Relaxed structures: Im-3m Nb(110) on P42/nmc Zn3P2(100)

12 cells of Nb(110) on 1 of Zn3P2(100), with [1-12] along [010]; the film is strained by −0.9% and −0.9% in the plane and +1.7% along its normal. The learned potential PET-MAD placed the film on the substrate, for up to three pairs of terminations. DFT then relaxed up to 6 Å on each side of the interface, with the rest of the substrate held and the rest of the film rigid, and the same atoms of each slab alone.

The interface (Nb60P48Zn72), relaxed in r2SCAN+rVV10:
180
Lattice="7.9961 0 0 0 11.3062 0 0 0 48" pbc="T T F"
P 1.839 5.68 7.228
P 6.174 5.688 7.233
P 2.176 11.277 7.328
P 5.828 11.275 7.328
Zn 0.004 4.202 7.387
Zn 4.002 1.472 7.613
Zn 4.003 6.363 7.626
Zn 4 9.873 7.604
Zn 0.003 10.644 7.655
Zn 0.013 6.938 7.895
P 0.004 2.759 9.212
P 4.003 2.999 9.321
Zn 2.233 4.597 9.261
Zn 5.778 4.595 9.261
P 4.011 8.226 9.284
Zn 1.818 1.324 9.368
Zn 6.189 1.324 9.367
P 0.014 8.713 9.352
Zn 2.134 9.66 9.477
Zn 5.886 9.661 9.466
Zn 4.002 6.705 11.11
Zn 0.003 7.058 11.133
P 2.069 0.017 11.327
P 5.94 0.014 11.325
Zn 4.005 1.707 11.277
Zn 0.009 3.899 11.267
P 1.908 5.642 11.386
P 6.093 5.642 11.386
Zn 0.008 10.118 11.581
Zn 4.006 10.014 11.651
Zn 1.738 1.206 13.331
Zn 6.259 1.206 13.331
P 0 2.788 13.331
P 3.998 2.774 13.331
Zn 2.259 4.346 13.331
Zn 5.737 4.346 13.331
Zn 1.973 7.309 13.331
Zn 6.023 7.309 13.331
P 3.998 8.427 13.331
P 0 8.518 13.331
Zn 3.998 9.999 15.07
Zn 0 10.1 15.068
Zn 0 3.997 15.304
P 1.969 5.653 15.3
P 6.028 5.653 15.3
P 2.03 0 15.361
P 5.967 0 15.361
Zn 3.998 1.656 15.356
Zn 3.998 6.86 15.592
Zn 0 6.96 15.59
Zn 1.739 1.307 17.329
Zn 6.257 1.307 17.329
P 0 2.879 17.329
P 3.998 2.865 17.329
Zn 2.261 4.447 17.329
Zn 5.736 4.447 17.329
P 3.998 8.441 17.329
P 0 8.532 17.329
Zn 2.025 9.65 17.329
Zn 5.971 9.65 17.329
Zn 3.998 6.86 19.067
Zn 0 6.96 19.068
P 2.03 0 19.298
P 5.967 0 19.298
Zn 3.998 1.656 19.302
Zn 0 3.997 19.354
P 1.969 5.653 19.359
P 6.028 5.653 19.359
Zn 3.998 9.999 19.588
Zn 0 10.1 19.59
Zn 1.738 1.206 21.327
Zn 6.259 1.206 21.327
P 0 2.788 21.327
P 3.998 2.774 21.327
Zn 2.259 4.346 21.327
Zn 5.737 4.346 21.327
Zn 1.973 7.309 21.327
Zn 6.023 7.309 21.327
P 3.998 8.427 21.327
P 0 8.518 21.327
Zn 3.998 9.999 23.066
Zn 0 10.1 23.065
Zn 0 3.997 23.3
P 1.969 5.653 23.296
P 6.028 5.653 23.296
P 2.03 0 23.357
P 5.967 0 23.357
Zn 3.998 1.656 23.352
Zn 3.998 6.86 23.588
Zn 0 6.96 23.586
Zn 1.696 1.314 25.277
Zn 6.19 1.311 25.338
Zn 2.283 4.432 25.274
Zn 5.776 4.419 25.304
P 4.091 8.422 25.256
P 7.988 8.61 25.275
P 4.012 2.868 25.377
P 7.965 2.868 25.358
Zn 2.136 9.546 25.441
Zn 5.944 9.748 25.486
Zn 7.852 6.888 26.783
Zn 4.06 7.099 27.142
P 2.18 11.221 27.109
P 1.906 5.795 27.158
Zn 4.026 1.583 27.311
Zn 7.893 4.024 27.347
P 5.909 5.6 27.421
Zn 0.05 10.077 27.41
P 5.958 11.302 27.429
Zn 4.297 10.451 29.019
Zn 1.786 7.487 29.081
Zn 7.218 0.959 29.216
Zn 2.08 4.783 29.228
Zn 1.757 0.152 29.33
Zn 4.746 4.581 29.294
Zn 7.123 6.434 29.384
P 4.168 7.959 29.391
P 7.718 8.891 29.468
P 4.212 2.12 29.599
P 7.734 3.334 29.568
Nb 3.213 6.501 31.332
Nb 5.858 8.408 31.268
Nb 3.162 9.346 31.336
Nb 0.607 1.774 31.427
Nb 5.934 2.738 31.357
Nb 3.26 3.704 31.439
Nb 0.502 10.301 31.438
Nb 5.843 11.232 31.42
Nb 3.218 0.813 31.476
Nb 0.596 4.642 31.501
Nb 0.562 7.422 31.495
Nb 5.873 5.569 31.617
Nb 4.531 7.49 33.737
Nb 4.548 10.284 33.747
Nb 7.221 0.832 33.766
Nb 4.569 1.803 33.784
Nb 1.902 2.726 33.816
Nb 7.233 3.663 33.794
Nb 4.549 4.638 33.788
Nb 1.909 5.578 33.781
Nb 7.219 6.511 33.794
Nb 1.886 8.408 33.787
Nb 7.193 9.323 33.76
Nb 1.887 11.206 33.78
Nb 3.225 0.858 36.074
Nb 0.559 1.8 36.074
Nb 5.89 2.742 36.074
Nb 3.225 3.684 36.074
Nb 0.559 4.626 36.074
Nb 5.89 5.569 36.074
Nb 3.225 6.511 36.074
Nb 0.559 7.453 36.074
Nb 5.89 8.395 36.074
Nb 3.225 9.337 36.074
Nb 0.559 10.28 36.074
Nb 5.89 11.222 36.074
Nb 7.22 0.859 38.45
Nb 4.554 1.801 38.45
Nb 1.889 2.743 38.45
Nb 7.22 3.685 38.45
Nb 4.554 4.627 38.45
Nb 1.889 5.569 38.45
Nb 7.22 6.512 38.45
Nb 4.554 7.454 38.45
Nb 1.889 8.396 38.45
Nb 7.22 9.338 38.45
Nb 4.554 10.28 38.45
Nb 1.889 11.223 38.45
Nb 3.22 0.854 40.704
Nb 0.554 1.796 40.704
Nb 5.885 2.739 40.704
Nb 3.22 3.681 40.704
Nb 0.554 4.623 40.704
Nb 5.885 5.565 40.704
Nb 3.22 6.507 40.704
Nb 0.554 7.45 40.704
Nb 5.885 8.392 40.704
Nb 3.22 9.334 40.704
Nb 0.554 10.276 40.704
Nb 5.885 11.218 40.704

The strained slab of Im-3m Nb(110) alone (Nb60), relaxed in r2SCAN+rVV10:
60
Lattice="7.9961 0 0 0 11.3062 0 0 0 22.4" pbc="T T F"
Nb 3.218 0.844 6.599
Nb 0.553 1.786 6.599
Nb 5.883 2.728 6.599
Nb 3.218 3.67 6.599
Nb 0.553 4.612 6.599
Nb 5.883 5.555 6.599
Nb 3.218 6.497 6.599
Nb 0.553 7.439 6.599
Nb 5.883 8.381 6.599
Nb 3.218 9.323 6.599
Nb 0.553 10.266 6.599
Nb 5.883 11.208 6.599
Nb 7.218 0.844 8.855
Nb 4.552 1.786 8.855
Nb 1.887 2.728 8.855
Nb 7.218 3.67 8.855
Nb 4.552 4.612 8.855
Nb 1.887 5.554 8.855
Nb 7.218 6.497 8.855
Nb 4.552 7.439 8.855
Nb 1.887 8.381 8.855
Nb 7.218 9.323 8.855
Nb 4.552 10.265 8.855
Nb 1.887 11.207 8.855
Nb 3.22 0.844 11.197
Nb 0.554 1.786 11.197
Nb 5.885 2.729 11.197
Nb 3.22 3.671 11.197
Nb 0.554 4.613 11.197
Nb 5.885 5.555 11.197
Nb 3.22 6.497 11.197
Nb 0.554 7.439 11.197
Nb 5.885 8.382 11.197
Nb 3.22 9.324 11.197
Nb 0.554 10.266 11.197
Nb 5.885 11.208 11.197
Nb 7.215 0.845 13.573
Nb 4.549 1.787 13.573
Nb 1.884 2.73 13.573
Nb 7.215 3.672 13.573
Nb 4.549 4.614 13.573
Nb 1.884 5.556 13.573
Nb 7.215 6.498 13.573
Nb 4.549 7.441 13.573
Nb 1.884 8.383 13.573
Nb 7.215 9.325 13.573
Nb 4.549 10.267 13.573
Nb 1.884 11.209 13.573
Nb 3.215 0.841 15.827
Nb 0.549 1.783 15.827
Nb 5.88 2.725 15.827
Nb 3.215 3.667 15.827
Nb 0.549 4.61 15.827
Nb 5.88 5.552 15.827
Nb 3.215 6.494 15.827
Nb 0.549 7.436 15.827
Nb 5.88 8.378 15.827
Nb 3.215 9.321 15.827
Nb 0.549 10.263 15.827
Nb 5.88 11.205 15.827

The interface (Nb60P48Zn72), relaxed in r2SCAN+rVV10:
180
Lattice="7.9961 0 0 0 11.3062 0 0 0 48" pbc="T T F"
P 3.99 2.56 7.12
P 0.003 3.18 7.167
P 4 8.448 7.236
P 0 8.482 7.218
Zn 1.988 7.54 7.646
Zn 6.008 7.536 7.646
Zn 2.529 4.128 7.917
Zn 5.471 4.112 7.921
Zn 1.491 1.637 7.954
Zn 6.547 1.628 7.976
Zn 0.003 10.111 8.825
Zn 3.995 10.134 8.761
Zn 4.008 1.658 9.337
Zn 0.01 4.201 9.367
P 5.988 5.747 9.407
P 2.014 5.752 9.412
Zn 0.001 7.161 9.425
P 2.012 11.27 9.414
P 5.982 11.266 9.416
Zn 4.002 7.196 9.474
P 3.996 2.827 11.343
P 7.995 2.925 11.336
Zn 1.729 1.329 11.393
Zn 6.274 1.325 11.394
Zn 2.301 4.459 11.391
Zn 5.705 4.453 11.389
P 0.005 8.497 11.372
P 4.004 8.492 11.419
Zn 2.005 9.634 11.428
Zn 6.003 9.634 11.431
Zn 3.998 6.86 13.106
Zn 0 6.96 13.107
P 2.03 0 13.337
P 5.967 0 13.337
Zn 3.998 1.656 13.341
Zn 0 3.997 13.393
P 1.969 5.653 13.398
P 6.028 5.653 13.398
Zn 3.998 9.999 13.627
Zn 0 10.1 13.629
Zn 1.738 1.206 15.366
Zn 6.259 1.206 15.366
P 0 2.788 15.366
P 3.998 2.774 15.366
Zn 2.259 4.346 15.366
Zn 5.737 4.346 15.366
Zn 1.973 7.309 15.366
Zn 6.023 7.309 15.366
P 3.998 8.427 15.366
P 0 8.518 15.366
Zn 3.998 9.999 17.105
Zn 0 10.1 17.104
Zn 0 3.997 17.339
P 1.969 5.653 17.335
P 6.028 5.653 17.335
P 2.03 0 17.396
P 5.967 0 17.396
Zn 3.998 1.656 17.391
Zn 3.998 6.86 17.627
Zn 0 6.96 17.625
Zn 1.739 1.307 19.364
Zn 6.257 1.307 19.364
P 0 2.879 19.364
P 3.998 2.865 19.364
Zn 2.261 4.447 19.364
Zn 5.736 4.447 19.364
P 3.998 8.441 19.364
P 0 8.532 19.364
Zn 2.025 9.65 19.364
Zn 5.971 9.65 19.364
Zn 3.998 6.86 21.102
Zn 0 6.96 21.103
P 2.03 0 21.333
P 5.967 0 21.333
Zn 3.998 1.656 21.337
Zn 0 3.997 21.389
P 1.969 5.653 21.394
P 6.028 5.653 21.394
Zn 3.998 9.999 21.623
Zn 0 10.1 21.625
Zn 1.738 1.206 23.362
Zn 6.259 1.206 23.362
P 0 2.788 23.362
P 3.998 2.774 23.362
Zn 2.259 4.346 23.362
Zn 5.737 4.346 23.362
Zn 1.973 7.309 23.362
Zn 6.023 7.309 23.362
P 3.998 8.427 23.362
P 0 8.518 23.362
Zn 3.99 10.008 25.11
Zn 7.974 10.121 25.08
Zn 7.99 4.014 25.313
P 2.028 5.666 25.294
Zn 3.805 1.733 25.429
P 6.023 5.591 25.362
P 2.012 11.292 25.395
P 5.923 0.058 25.463
Zn 0.006 6.874 25.463
Zn 4.046 6.871 25.655
Zn 6.237 9.602 27.106
P 0.252 8.418 27.179
P 7.934 2.83 27.281
Zn 2.083 4.49 27.346
P 4.159 8.539 27.316
Zn 1.568 1.157 27.403
Zn 5.968 1.447 27.444
P 3.846 2.923 27.426
Zn 5.65 4.495 27.499
Zn 2.178 9.716 27.467
Zn 0.096 6.874 29.068
Zn 3.817 7.323 29.254
Zn 7.758 9.424 29.31
Zn 2.946 2.096 29.433
Zn 0.009 3.439 29.474
P 2.086 5.464 29.516
P 5.89 5.824 29.45
Zn 5.172 9.764 29.455
P 2.233 11.011 29.517
P 5.697 1.081 29.782
Nb 4.105 5.861 31.434
Nb 6.694 7.738 31.369
Nb 4.029 0.234 31.451
Nb 1.422 1.208 31.525
Nb 1.413 6.926 31.506
Nb 1.344 9.696 31.532
Nb 6.711 10.59 31.523
Nb 4.253 3.044 31.563
Nb 1.586 3.992 31.557
Nb 6.836 4.939 31.571
Nb 6.882 2.166 31.664
Nb 4 8.713 31.7
Nb 5.451 6.839 33.844
Nb 0.071 8.715 33.848
Nb 0.096 0.243 33.906
Nb 5.428 1.167 33.916
Nb 2.792 2.135 33.872
Nb 0.148 3.079 33.928
Nb 5.453 4.017 33.904
Nb 2.797 4.979 33.882
Nb 0.128 5.909 33.884
Nb 2.736 7.791 33.89
Nb 5.43 9.65 33.873
Nb 2.739 10.617 33.9
Nb 4.103 0.244 36.188
Nb 1.438 1.187 36.188
Nb 6.769 2.129 36.188
Nb 4.103 3.071 36.188
Nb 1.438 4.013 36.188
Nb 6.769 4.955 36.188
Nb 4.103 5.898 36.188
Nb 1.438 6.84 36.188
Nb 6.769 7.782 36.188
Nb 4.103 8.724 36.188
Nb 1.438 9.666 36.188
Nb 6.769 10.608 36.188
Nb 0.102 0.245 38.564
Nb 5.433 1.188 38.564
Nb 2.767 2.13 38.564
Nb 0.102 3.072 38.564
Nb 5.433 4.014 38.564
Nb 2.767 4.956 38.564
Nb 0.102 5.899 38.564
Nb 5.433 6.841 38.564
Nb 2.767 7.783 38.564
Nb 0.102 8.725 38.564
Nb 5.433 9.667 38.564
Nb 2.767 10.61 38.564
Nb 4.098 0.241 40.818
Nb 1.433 1.183 40.818
Nb 6.764 2.126 40.818
Nb 4.098 3.068 40.818
Nb 1.433 4.01 40.818
Nb 6.764 4.952 40.818
Nb 4.098 5.894 40.818
Nb 1.433 6.836 40.818
Nb 6.764 7.779 40.818
Nb 4.098 8.721 40.818
Nb 1.433 9.663 40.818
Nb 6.764 10.605 40.818

The interface (Nb60P48Zn72), relaxed in r2SCAN+rVV10:
180
Lattice="7.9961 0 0 0 11.3062 0 0 0 48" pbc="T T F"
P 1.868 5.682 6.892
P 6.143 5.693 6.895
Zn 0.001 4.267 7.022
Zn 4.002 6.515 7.203
Zn 0.012 6.919 7.57
P 0 2.755 8.773
P 4.002 2.763 8.768
P 4.002 8.327 8.783
Zn 2.422 4.658 8.896
Zn 5.589 4.655 8.893
P 0.006 8.652 9.045
Zn 6.054 1.685 9.25
Zn 1.945 1.69 9.255
Zn 2.117 9.416 9.368
Zn 5.89 9.411 9.363
Zn 4.002 6.843 10.618
Zn 0.002 6.969 10.709
P 2.046 0.014 10.894
P 5.97 0.012 10.89
Zn 4.006 1.81 10.928
Zn 0.009 3.934 10.866
P 1.957 5.619 11.025
P 6.043 5.62 11.024
Zn 0.01 10.103 11.234
Zn 4.009 10.144 11.42
Zn 1.738 1.206 12.966
Zn 6.259 1.206 12.966
P 0 2.788 12.966
P 3.998 2.774 12.966
Zn 2.259 4.346 12.966
Zn 5.737 4.346 12.966
Zn 1.973 7.309 12.966
Zn 6.023 7.309 12.966
P 3.998 8.427 12.966
P 0 8.518 12.966
Zn 3.998 9.999 14.706
Zn 0 10.1 14.704
Zn 0 3.997 14.94
P 1.969 5.653 14.935
P 6.028 5.653 14.935
P 2.03 0 14.996
P 5.967 0 14.996
Zn 3.998 1.656 14.992
Zn 3.998 6.86 15.227
Zn 0 6.96 15.225
Zn 1.739 1.307 16.965
Zn 6.257 1.307 16.965
P 0 2.879 16.965
P 3.998 2.865 16.965
Zn 2.261 4.447 16.965
Zn 5.736 4.447 16.965
P 3.998 8.441 16.965
P 0 8.532 16.965
Zn 2.025 9.65 16.965
Zn 5.971 9.65 16.965
Zn 3.998 6.86 18.702
Zn 0 6.96 18.704
P 2.03 0 18.933
P 5.967 0 18.933
Zn 3.998 1.656 18.938
Zn 0 3.997 18.989
P 1.969 5.653 18.994
P 6.028 5.653 18.994
Zn 3.998 9.999 19.223
Zn 0 10.1 19.225
Zn 1.738 1.206 20.963
Zn 6.259 1.206 20.963
P 0 2.788 20.963
P 3.998 2.774 20.963
Zn 2.259 4.346 20.963
Zn 5.737 4.346 20.963
Zn 1.973 7.309 20.963
Zn 6.023 7.309 20.963
P 3.998 8.427 20.963
P 0 8.518 20.963
Zn 3.998 9.999 22.702
Zn 0 10.1 22.7
Zn 0 3.997 22.936
P 1.969 5.653 22.931
P 6.028 5.653 22.931
P 2.03 0 22.992
P 5.967 0 22.992
Zn 3.998 1.656 22.988
Zn 3.998 6.86 23.223
Zn 0 6.96 23.221
Zn 1.739 1.307 24.961
Zn 6.257 1.307 24.961
P 0 2.879 24.961
P 3.998 2.865 24.961
Zn 2.261 4.447 24.961
Zn 5.736 4.447 24.961
P 3.998 8.441 24.961
P 0 8.532 24.961
Zn 2.025 9.65 24.961
Zn 5.971 9.65 24.961
Zn 3.916 6.761 26.636
P 6.059 5.819 26.82
Zn 0.044 7.03 26.757
P 1.934 11.197 26.844
P 5.987 11.212 26.926
Zn 7.784 4.075 27.015
Zn 4.254 1.912 27.091
P 1.909 5.62 27.076
Zn 3.937 9.896 27.151
Zn 7.99 9.888 27.199
Zn 6.943 1.937 27.913
Zn 2.377 1.211 28.659
Zn 5.83 6.574 29.048
P 7.72 8.166 29.1
P 4.17 8.383 29.199
Zn 2.116 5.155 29.4
Zn 1.997 7.713 29.391
Zn 7.262 4.015 29.522
Zn 4.5 2.18 29.579
Zn 7.218 10.351 29.684
Zn 4.517 10.71 29.684
P 4.666 4.597 29.97
P 1.703 2.901 30.071
P 6.84 1.321 30.152
P 1.793 10.864 30.262
Nb 5.949 8.374 31.361
Nb 3.327 6.494 31.597
Nb 0.619 7.331 31.649
Nb 3.261 9.233 31.693
Nb 3.245 0.838 31.846
Nb 0.658 4.604 31.808
Nb 6.057 5.556 31.772
Nb 0.574 1.705 31.926
Nb 5.913 2.827 31.908
Nb 3.29 3.678 31.851
Nb 5.86 11.177 31.948
Nb 0.513 10.086 32.117
Nb 4.626 7.407 34.021
Nb 1.951 5.572 34.132
Nb 7.284 6.466 34.102
Nb 1.968 8.251 34.106
Nb 7.268 0.8 34.24
Nb 4.581 1.767 34.199
Nb 1.925 2.72 34.191
Nb 7.265 3.698 34.216
Nb 4.6 4.645 34.169
Nb 7.213 9.206 34.182
Nb 4.588 10.161 34.173
Nb 1.955 11.115 34.214
Nb 3.266 0.796 36.486
Nb 0.601 1.738 36.486
Nb 5.931 2.68 36.486
Nb 3.266 3.623 36.486
Nb 0.601 4.565 36.486
Nb 5.931 5.507 36.486
Nb 3.266 6.449 36.486
Nb 0.601 7.391 36.486
Nb 5.931 8.333 36.486
Nb 3.266 9.276 36.486
Nb 0.601 10.218 36.486
Nb 5.931 11.16 36.486
Nb 7.261 0.797 38.862
Nb 4.596 1.739 38.862
Nb 1.93 2.681 38.862
Nb 7.261 3.624 38.862
Nb 4.596 4.566 38.862
Nb 1.93 5.508 38.862
Nb 7.261 6.45 38.862
Nb 4.596 7.392 38.862
Nb 1.93 8.334 38.862
Nb 7.261 9.277 38.862
Nb 4.596 10.219 38.862
Nb 1.93 11.161 38.862
Nb 3.261 0.793 41.116
Nb 0.596 1.735 41.116
Nb 5.927 2.677 41.116
Nb 3.261 3.619 41.116
Nb 0.596 4.561 41.116
Nb 5.927 5.504 41.116
Nb 3.261 6.446 41.116
Nb 0.596 7.388 41.116
Nb 5.927 8.33 41.116
Nb 3.261 9.272 41.116
Nb 0.596 10.214 41.116
Nb 5.927 11.157 41.116
